Relaxed surfaces of Er3Cu3AlSi2 (Cmc21)

Miller indices refer to the conventional cell with roughly a = 12.5 Å, b = 7.2 Å, c = 7.2 Å. A slab's termination, or an adsorbate's site, needn't be the most stable one. Unless it was free, the lattice is the bulk crystal's, which may come from another functional.

A (312) slab (10 Al, 30 Cu, 30 Er and 20 Si atoms), relaxed in r2SCAN with the first 22 atoms held:
90
Lattice="10.2298 0 0 0.0459 12.5247 0 0 0 26.7411" pbc="T T F"
Si 7.327 0.026 11.354
Al 7.43 4.129 11.429
Si 7.323 8.348 11.389
Cu 5.345 8.31 12.755
Cu 5.471 0.011 12.921
Cu 5.461 4.165 12.946
Si 0.548 10.43 13.047
Si 0.498 6.226 13.082
Al 0.557 2.123 13.17
Er 2.631 4.236 13.41
Er 7.79 10.445 13.389
Er 2.63 12.447 13.41
Er 7.651 2.008 13.496
Er 7.667 6.321 13.466
Er 2.538 8.323 13.517
Cu 9.56 4.198 13.634
Cu 9.766 8.341 13.767
Cu 9.756 12.496 13.792
Si 4.729 2.076 13.946
Si 4.779 6.279 13.911
Al 4.882 10.382 13.986
Cu 2.751 2.038 15.312
Er 2.919 2.082 8.244
Al 6.01 2.095 8.175
Er 3.013 10.419 8.226
Er 8.09 4.229 8.295
Er 2.989 6.245 8.267
Si 6.036 6.239 8.293
Er 7.973 8.306 8.276
Si 6.046 10.416 8.264
Er 8.055 12.479 8.277
Cu 0.997 4.171 8.54
Cu 1.022 8.277 8.526
Cu 1.024 0.026 8.6
Al 10.196 10.411 8.84
Cu 4.99 12.489 8.823
Si 10.128 2.086 8.924
Cu 4.969 4.193 8.861
Si 10.141 6.254 8.901
Cu 5.023 8.335 8.857
Cu 7.952 2.05 10.185
Cu 7.921 6.283 10.226
Cu 7.893 10.422 10.207
Si 2.941 4.154 10.272
Si 2.96 12.506 10.265
Al 2.968 8.365 10.367
Cu 1.911 2.064 10.973
Er 5.008 2.065 11.001
Er 10.232 4.183 11.02
Cu 1.916 6.233 11.04
Er 5.051 6.193 10.996
Er 10.115 8.311 11.045
Cu 1.905 10.481 11.011
Er 5.092 10.498 10.992
Er 10.105 0.017 11.065
Si 8.268 4.191 15.674
Er 5.397 4.153 15.842
Er 0.278 6.161 15.845
Er 5.446 8.253 15.826
Er 0.409 10.494 15.825
Si 8.36 12.437 15.788
Er 5.367 0.083 15.85
Cu 3.301 6.27 15.855
Al 8.486 8.399 15.923
Er 0.066 2.081 15.975
Cu 3.403 10.437 15.996
Cu 7.387 10.454 16.648
Si 2.336 0.049 16.667
Al 2.392 4.088 16.662
Cu 7.548 6.235 16.721
Si 2.349 8.34 16.661
Cu 7.519 2.086 16.753
Cu 0.207 8.3 17.832
Cu 0.147 0.007 17.934
Cu 0.202 4.167 18.044
Si 5.349 6.245 18.036
Si 5.313 10.41 17.961
Cu 4.219 8.328 18.247
Al 5.33 2.109 18.277
Cu 4.243 12.487 18.307
Cu 4.253 4.224 18.386
Al 9.387 10.358 18.526
Er 2.249 6.265 18.638
Si 9.443 6.314 18.56
Er 2.318 10.44 18.637
Er 7.377 0.015 18.68
Er 2.207 2.044 18.711
Si 9.43 2.073 18.733
Er 7.521 4.206 18.685
Er 7.298 8.266 18.717

A (011) slab (10 Al, 30 Cu, 30 Er and 20 Si atoms), relaxed in r2SCAN with the first 24 atoms held:
90
Lattice="10.2068 0 0 0 12.5808 0 0 0 26.7291" pbc="T T F"
Si 4.763 4.222 11.305
Si 4.763 8.359 11.305
Al 4.797 0 11.434
Cu 2.721 0 12.743
Cu 2.916 4.173 12.871
Cu 2.916 8.408 12.871
Si 8.141 2.068 13.029
Si 8.141 10.513 13.029
Al 8.27 6.29 13.063
Er 5.172 6.29 13.329
Er 10.164 0 13.44
Er 5.11 2.185 13.421
Er 0.05 4.106 13.378
Er 0.05 8.475 13.378
Er 5.11 10.396 13.421
Cu 7.027 0 13.54
Cu 7.155 4.173 13.735
Cu 7.155 8.408 13.735
Si 2.209 2.068 13.857
Si 2.209 10.513 13.857
Al 2.243 6.29 13.986
Cu 0.167 6.29 15.295
Cu 0.362 2.117 15.423
Cu 0.362 10.463 15.423
Al 3.457 6.29 8.101
Er 0.403 2.075 8.216
Si 3.449 2.065 8.228
Er 5.44 4.069 8.232
Er 0.368 6.29 8.161
Er 5.44 8.512 8.232
Er 0.403 10.506 8.216
Si 3.449 10.515 8.228
Er 5.438 0 8.27
Cu 8.608 0 8.422
Cu 8.67 4.146 8.537
Cu 8.67 8.435 8.537
Cu 2.446 0 8.821
Cu 2.389 4.162 8.763
Al 7.528 6.29 8.764
Cu 2.389 8.419 8.763
Si 7.561 2.078 8.861
Si 7.561 10.503 8.861
Cu 5.312 6.29 10.13
Cu 5.351 2.111 10.194
Si 0.365 4.218 10.212
Si 0.365 8.362 10.212
Cu 5.351 10.47 10.194
Al 0.427 0 10.333
Er 7.62 0 10.946
Er 2.486 2.173 10.937
Er 2.458 6.29 10.948
Cu 9.568 6.29 10.904
Er 2.486 10.408 10.937
Cu 9.538 2.148 10.967
Er 7.546 4.165 11.007
Er 7.546 8.416 11.007
Cu 9.538 10.433 10.967
Al 5.77 0 15.712
Si 5.662 4.226 15.696
Si 5.662 8.354 15.696
Er 2.724 0 15.793
Er 7.792 2.185 15.816
Er 2.739 4.058 15.829
Er 2.739 8.523 15.829
Er 7.792 10.396 15.816
Er 7.716 6.29 15.879
Al 9.922 0 16.536
Si 9.954 4.223 16.533
Cu 4.755 6.29 16.518
Si 9.954 8.358 16.533
Cu 4.893 2.094 16.647
Cu 4.893 10.487 16.647
Cu 7.758 0 17.823
Cu 7.773 4.177 17.883
Cu 7.773 8.404 17.883
Si 2.789 2.048 18.117
Si 2.789 10.533 18.117
Al 2.825 6.29 18.161
Cu 1.651 0 18.271
Cu 1.651 4.149 18.252
Cu 1.651 8.431 18.252
Si 6.861 2.042 18.548
Er 9.905 2.119 18.485
Er 9.925 6.29 18.469
Si 6.861 10.539 18.548
Er 9.905 10.462 18.485
Er 4.822 4.013 18.64
Er 4.822 8.568 18.64
Er 4.822 0 18.668
Al 6.73 6.29 18.687

A (001) slab (4 Al, 12 Cu, 12 Er and 8 Si atoms), relaxed in r2SCAN with the first 15 atoms held:
36
Lattice="7.2203 0 0 3.6102 6.2904 0 0 0 28.2697" pbc="T T F"
Cu 8.414 2.117 11.475
Cu 4.804 4.173 11.475
Si 6.001 2.068 11.674
Si 9.611 4.222 11.674
Al 2.458 0 11.788
Er 7.142 0 13.394
Er 3.64 2.185 13.415
Er 7.251 4.106 13.415
Cu 2.368 0 14.854
Cu 6.026 2.117 15.082
Cu 2.416 4.173 15.082
Si 1.219 2.068 15.281
Si 4.83 4.222 15.281
Al 4.763 0 15.395
Er 0.078 0 17.001
Al 4.81 0 7.945
Cu 2.327 0 8.135
Cu 6.065 2.176 8.102
Cu 2.455 4.114 8.102
Si 1.215 2.087 8.28
Si 4.825 4.204 8.28
Er 7.211 0 9.818
Er 3.62 2.114 9.822
Er 7.23 4.176 9.822
Cu 4.86 0 11.499
Er 3.595 2.199 17.009
Er 7.205 4.092 17.009
Cu 4.853 0 18.525
Cu 8.425 2.109 18.834
Cu 4.815 4.182 18.834
Al 2.458 0 19.044
Si 6.005 2.075 18.959
Si 9.615 4.215 18.959
Er 7.118 0 20.52
Er 3.661 2.193 20.551
Er 7.272 4.098 20.551

A (201) slab (6 Al, 18 Cu, 18 Er and 12 Si atoms), relaxed in r2SCAN with the first 20 atoms held:
54
Lattice="7.2203 0 0 3.6102 9.5716 0 0 0 29.1582" pbc="T T F"
Al 6.068 8.049 12.036
Er 3.58 1.406 12.381
Cu 2.416 4.175 12.605
Si 4.83 4.058 12.772
Er 3.532 6.839 13.091
Cu 1.194 0.105 13.426
Si 9.611 9.495 13.519
Er 7.19 2.668 13.829
Cu 5.979 5.738 14.051
Al 8.373 5.33 14.406
Er 7.251 8.258 14.752
Cu 4.804 1.456 14.976
Si 2.391 1.339 15.143
Er 3.689 4.12 15.462
Cu 9.636 6.958 15.797
Si 4.83 6.776 15.89
Er 3.64 9.521 16.2
Cu 1.242 3.019 16.421
Al 6.068 2.612 16.777
Er 7.19 5.54 17.122
Er 3.748 6.79 7.759
Si 4.871 9.351 8.093
Cu 9.795 9.427 8.241
Er 7.3 2.669 8.487
Si 6.029 5.277 8.808
Cu 8.437 5.412 8.786
Er 7.208 8.079 9.069
Al 4.754 1.194 9.618
Cu 2.348 1.29 9.568
Er 3.592 4.092 9.959
Si 9.626 6.814 10.328
Cu 4.828 6.872 10.26
Er 3.657 9.565 10.807
Cu 6.012 2.864 11.016
Si 1.219 2.676 11.161
Er 7.265 5.426 11.503
Cu 8.458 8.434 11.687
Cu 6.014 8.326 17.324
Si 8.411 8.193 17.456
Er 3.541 1.397 17.818
Cu 4.821 4.249 18.169
Si 2.379 4.037 18.279
Er 3.5 6.794 18.486
Cu 5.983 0.325 18.649
Al 4.776 9.466 19.172
Er 7.191 2.745 19.575
Cu 8.386 5.428 19.763
Si 6.01 5.464 20.01
Er 7.336 8.125 20.069
Cu 2.594 1.314 20.459
Si 4.916 1.267 20.712
Er 3.772 3.94 20.768
Cu 4.662 7.266 20.818
Al 10.175 9.018 20.945
